Relaxed crystal structures

Ca2Cu4GaSi3 (P4mm), relaxed in r2SCAN:
{"group": "P4mm", "cell": {"a": 4.068, "c": 9.917}, "sites": [["Ca", "1a", 0, 0, 0], ["Ca", "1b", 0.5, 0.5, 0.4936], ["Cu", "2c", 0.5, 0, 0.2452], ["Cu", "2c", 0.5, 0, 0.757], ["Ga", "1a", 0, 0, 0.6184], ["Si", "1a", 0, 0, 0.3696], ["Si", "1b", 0.5, 0.5, 0.119], ["Si", "1b", 0.5, 0.5, 0.878]]}

YCu6Si2 (I4/mmm), relaxed in r2SCAN:
{"group": "I4/mmm", "cell": {"a": 3.989, "c": 15.604}, "sites": [["Y", "2a", 0, 0, 0], ["Cu", "8g", 0, 0.5, 0.1544], ["Cu", "4e", 0, 0, 0.251], ["Si", "4e", 0, 0, 0.4245]]}
